Relaxed structures from a DFT study of atomic F adsorbed on bare zinc-blende ZnS(110)

They can include metastable forms and reference structures, such as a clean host or a free molecule. Learned potentials proposed many of the starting structures, and made any amorphous part.

A slab (FS30Zn30, net moment 1 μB), relaxed in r2SCAN+rVV10 with the first 24 atoms held:
61
Lattice="11.3905 0 0 0 10.7391 0 0 0 25" pbc="T T F"
S 1.899 3.935 5
S 5.695 3.935 5.001
S 9.492 3.935 5
S 1.899 9.304 5
S 5.695 9.304 5.001
S 9.492 9.304 5
Zn 0 5.002 5.55
Zn 3.797 5.002 5.551
Zn 7.594 5.002 5.551
Zn 0 10.371 5.551
Zn 3.797 10.371 5.551
Zn 7.594 10.371 5.551
S 0 1.351 7.039
S 3.797 1.351 7.039
S 7.594 1.351 7.039
Zn 1.899 2.704 6.959
Zn 5.695 2.704 6.959
Zn 9.492 2.704 6.959
S 0 6.721 7.039
S 3.797 6.72 7.039
S 7.594 6.72 7.039
Zn 1.899 8.074 6.959
Zn 5.695 8.073 6.959
Zn 9.492 8.074 6.959
S 1.914 4.009 8.916
S 5.686 4.043 8.929
S 9.501 4.025 8.912
Zn 0.025 5.367 8.929
Zn 7.595 5.383 8.937
S 5.707 9.345 8.942
S 9.502 9.367 8.916
Zn 0.08 10.659 8.887
Zn 3.758 10.657 8.893
Zn 7.605 10.723 8.929
Zn 3.766 5.427 8.99
S 1.912 9.289 8.956
S 0.037 1.328 10.746
S 3.882 1.346 10.725
S 7.675 1.364 10.805
Zn 1.945 2.644 10.83
S 0.015 6.699 10.796
S 7.603 6.736 10.83
Zn 5.769 2.704 10.864
Zn 9.584 2.726 10.872
Zn 5.667 8.061 10.939
Zn 9.54 8.071 10.886
S 3.767 6.679 10.99
Zn 1.853 7.675 11.946
Zn 7.692 5.015 12.305
Zn 0.046 10.427 12.307
Zn 7.654 10.373 12.286
Zn 3.86 10.462 12.292
Zn 3.888 4.863 12.379
Zn 0.28 5.146 12.594
S 2.029 3.69 12.837
S 9.656 4.035 12.776
S 9.554 9.311 12.833
S 5.736 9.35 12.85
S 5.846 3.864 12.866
S 1.967 9.613 13.113
F 1.204 6.588 13.489
